Relaxed structures from a DFT study of Cr on Ta's site in Ta (Im-3m)

They can include metastable forms and reference structures, such as a clean host or a free molecule. Learned potentials proposed many of the starting structures, and made any amorphous part.

A periodic cell (CrTa127, net moment 1.5 μB), relaxed in r2SCAN:
128
Lattice="0 13.2177 0 13.2177 0 0 0 0 -13.2177" pbc="T T T"
Ta 3.299 0 -13.212
Ta 6.609 0 -13.214
Ta 9.919 0 -13.212
Ta 0 3.299 -13.212
Ta 3.299 3.299 -13.212
Ta 6.609 3.3 -13.213
Ta 9.919 3.299 -13.212
Ta 0 6.609 -13.214
Ta 3.3 6.609 -13.213
Ta 9.918 6.609 -13.213
Ta 0 9.919 -13.212
Ta 3.299 9.919 -13.212
Ta 6.609 9.918 -13.213
Ta 9.919 9.919 -13.212
Ta 4.948 1.65 -11.563
Ta 8.269 1.65 -11.563
Ta 1.65 4.948 -11.563
Ta 11.568 4.948 -11.563
Ta 4.955 4.955 -11.565
Ta 8.263 4.955 -11.565
Ta 1.65 8.269 -11.563
Ta 4.955 8.263 -11.565
Ta 8.263 8.263 -11.565
Ta 11.568 8.269 -11.563
Ta 4.948 11.568 -11.563
Ta 8.269 11.568 -11.563
Ta 1.634 1.634 -11.547
Ta 11.584 1.634 -11.547
Ta 1.634 11.584 -11.547
Ta 11.584 11.584 -11.547
Cr 0 0 -9.913
Ta 3.304 0 -9.913
Ta 6.609 0 -9.913
Ta 9.914 0 -9.913
Ta 0 3.304 -9.913
Ta 3.299 3.299 -9.913
Ta 6.609 3.3 -9.913
Ta 9.919 3.299 -9.913
Ta 0 6.609 -9.913
Ta 3.3 6.609 -9.913
Ta 6.609 6.609 -9.913
Ta 9.917 6.609 -9.913
Ta 0 9.914 -9.913
Ta 3.299 9.919 -9.913
Ta 6.609 9.917 -9.913
Ta 9.919 9.919 -9.913
Ta 1.634 1.634 -8.279
Ta 4.948 1.65 -8.264
Ta 8.269 1.65 -8.264
Ta 11.584 1.634 -8.279
Ta 1.65 4.948 -8.264
Ta 11.568 4.948 -8.264
Ta 4.955 4.955 -8.261
Ta 8.263 4.955 -8.261
Ta 1.65 8.269 -8.264
Ta 4.955 8.263 -8.261
Ta 8.263 8.263 -8.261
Ta 11.568 8.269 -8.264
Ta 1.634 11.584 -8.279
Ta 4.948 11.568 -8.264
Ta 8.269 11.568 -8.264
Ta 11.584 11.584 -8.279
Ta 0 0 -6.609
Ta 3.299 0 -6.615
Ta 6.609 0 -6.613
Ta 9.919 0 -6.615
Ta 0 3.299 -6.615
Ta 3.299 3.299 -6.615
Ta 6.609 3.3 -6.613
Ta 9.919 3.299 -6.615
Ta 0 6.609 -6.613
Ta 3.3 6.609 -6.613
Ta 6.609 6.609 -6.608
Ta 9.918 6.609 -6.613
Ta 0 9.919 -6.615
Ta 3.299 9.919 -6.615
Ta 6.609 9.918 -6.613
Ta 9.919 9.919 -6.615
Ta 1.65 1.65 -4.965
Ta 11.568 1.65 -4.965
Ta 4.955 1.652 -4.958
Ta 8.263 1.652 -4.958
Ta 1.652 4.955 -4.958
Ta 4.956 4.956 -4.957
Ta 8.261 4.956 -4.957
Ta 11.566 4.955 -4.958
Ta 1.652 8.263 -4.958
Ta 4.956 8.261 -4.957
Ta 8.261 8.261 -4.957
Ta 11.566 8.263 -4.958
Ta 1.65 11.568 -4.965
Ta 4.955 11.566 -4.958
Ta 8.263 11.566 -4.958
Ta 11.568 11.568 -4.965
Ta 0 0 -3.304
Ta 3.3 0 -3.304
Ta 6.609 0 -3.304
Ta 9.917 0 -3.304
Ta 0 3.3 -3.304
Ta 3.3 3.3 -3.304
Ta 6.609 3.305 -3.304
Ta 9.918 3.3 -3.304
Ta 0 6.609 -3.304
Ta 3.305 6.609 -3.304
Ta 6.609 6.609 -3.304
Ta 9.913 6.609 -3.304
Ta 0 9.917 -3.304
Ta 3.3 9.918 -3.304
Ta 6.609 9.913 -3.304
Ta 9.918 9.918 -3.304
Ta 4.955 1.652 -1.65
Ta 8.263 1.652 -1.65
Ta 1.652 4.955 -1.65
Ta 4.956 4.956 -1.652
Ta 8.261 4.956 -1.652
Ta 11.566 4.955 -1.65
Ta 1.652 8.263 -1.65
Ta 4.956 8.261 -1.652
Ta 8.261 8.261 -1.652
Ta 11.566 8.263 -1.65
Ta 4.955 11.566 -1.65
Ta 8.263 11.566 -1.65
Ta 1.65 1.65 -1.644
Ta 11.568 1.65 -1.644
Ta 1.65 11.568 -1.644
Ta 11.568 11.568 -1.644
Ta 0 0 0
Ta 6.609 6.609 -0.001
